Relaxed crystal structures

Ti6MoGe (R-3m), relaxed in r2SCAN:
{"group": "R-3m", "cell": {"a": 9.006, "c": 5.595}, "sites": [["Ge", "3a", 0, 0, 0], ["Mo", "3b", 0, 0, 0.5], ["Ti", "9e", 0.5, 0, 0], ["Ti", "9d", 0.5, 0, 0.5]]}

Ti6MoGe (I4/mmm), relaxed in r2SCAN:
{"group": "I4/mmm", "cell": {"a": 6.358, "c": 6.504}, "sites": [["Ge", "2a", 0, 0, 0], ["Mo", "2b", 0, 0, 0.5], ["Ti", "4c", 0, 0.5, 0], ["Ti", "8f", 0.25, 0.25, 0.25]]}

TiTa5AuGe (Pmm2), relaxed in r2SCAN:
{"group": "Pmm2", "cell": {"a": 5.17, "b": 5.169, "c": 5.149}, "sites": [["Ge", "1a", 0, 0, 0], ["Au", "1d", 0.5, 0.5, 0.5171], ["Ta", "2e", 0.2479, 0, 0.4973], ["Ta", "2h", 0.5, 0.2497, 0.0131], ["Ta", "1b", 0, 0.5, 0.2578], ["Ti", "1b", 0, 0.5, 0.7558]]}

Ti4Mo2ZnGe (P4/mmm), relaxed in r2SCAN:
{"group": "P4/mmm", "cell": {"a": 4.434, "c": 6.278}, "sites": [["Ge", "1a", 0, 0, 0], ["Zn", "1d", 0.5, 0.5, 0.5], ["Mo", "1c", 0.5, 0.5, 0], ["Mo", "1b", 0, 0, 0.5], ["Ti", "4i", 0, 0.5, 0.2516]]}

Ti4Mo2ZnGe (P4/mmm), relaxed in r2SCAN:
{"group": "P4/mmm", "cell": {"a": 4.586, "c": 5.936}, "sites": [["Ge", "1a", 0, 0, 0], ["Zn", "1c", 0.5, 0.5, 0], ["Mo", "1d", 0.5, 0.5, 0.5], ["Mo", "1b", 0, 0, 0.5], ["Ti", "4i", 0, 0.5, 0.2582]]}

Ti2TaGe (P4/mmm), relaxed in r2SCAN:
{"group": "P4/mmm", "cell": {"a": 3.341, "c": 5.858}, "sites": [["Ge", "1a", 0, 0, 0], ["Ta", "1b", 0, 0, 0.5], ["Ti", "2h", 0.5, 0.5, 0.2399]]}

Ti2Ta4ZnGe (P4/mmm), relaxed in r2SCAN:
{"group": "P4/mmm", "cell": {"a": 3.343, "c": 11.924}, "sites": [["Ge", "1a", 0, 0, 0], ["Ti", "2h", 0.5, 0.5, 0.1188], ["Ta", "2g", 0, 0, 0.2466], ["Ta", "2h", 0.5, 0.5, 0.3757], ["Zn", "1b", 0, 0, 0.5]]}

LiTiRuGe (F-43m), relaxed in PBEsol:
{"group": "F-43m", "cell": {"a": 5.991}, "sites": [["Ge", "4a", 0, 0, 0], ["Ti", "4b", 0.5, 0.5, 0.5], ["Ru", "4c", 0.25, 0.25, 0.25], ["Li", "4d", 0.75, 0.75, 0.75]]}

LiScRhGe (F-43m), relaxed in PBEsol:
{"group": "F-43m", "cell": {"a": 6.163}, "sites": [["Ge", "4a", 0, 0, 0], ["Sc", "4b", 0.5, 0.5, 0.5], ["Rh", "4c", 0.25, 0.25, 0.25], ["Li", "4d", 0.75, 0.75, 0.75]]}

LiZrRuGe (F-43m), relaxed in r2SCAN:
{"group": "F-43m", "cell": {"a": 6.233}, "sites": [["Ge", "4a", 0, 0, 0], ["Zr", "4b", 0.5, 0.5, 0.5], ["Ru", "4c", 0.25, 0.25, 0.25], ["Li", "4d", 0.75, 0.75, 0.75]]}

Ti4Mo2ZnGe (R3m), relaxed in r2SCAN:
{"group": "R3m", "cell": {"a": 4.447, "c": 21.82}, "sites": [["Ge", "3a", 0, 0, 0], ["Ti", "3a", 0, 0, 0.126], ["Ti", "3a", 0, 0, 0.2515], ["Mo", "3a", 0, 0, 0.3736], ["Zn", "3a", 0, 0, 0.4967], ["Ti", "3a", 0, 0, 0.6197], ["Ti", "3a", 0, 0, 0.7445], ["Mo", "3a", 0, 0, 0.8736]]}

LiScIrGe (F-43m), relaxed in PBEsol:
{"group": "F-43m", "cell": {"a": 6.184}, "sites": [["Ge", "4a", 0, 0, 0], ["Sc", "4b", 0.5, 0.5, 0.5], ["Ir", "4c", 0.25, 0.25, 0.25], ["Li", "4d", 0.75, 0.75, 0.75]]}

Ti5TaGeSb (Pmm2), relaxed in r2SCAN:
{"group": "Pmm2", "cell": {"a": 5.154, "b": 5.156, "c": 5.16}, "sites": [["Ge", "1a", 0, 0, 0], ["Sb", "1d", 0.5, 0.5, 0.5047], ["Ti", "2e", 0.2417, 0, 0.4931], ["Ti", "2h", 0.5, 0.2446, 0.008], ["Ta", "1b", 0, 0.5, 0.2441], ["Ti", "1b", 0, 0.5, 0.7529]]}

LiTiRuGe (F-43m), relaxed in r2SCAN:
{"group": "F-43m", "cell": {"a": 6.028}, "sites": [["Ge", "4a", 0, 0, 0], ["Ti", "4b", 0.5, 0.5, 0.5], ["Ru", "4c", 0.25, 0.25, 0.25], ["Li", "4d", 0.75, 0.75, 0.75]]}
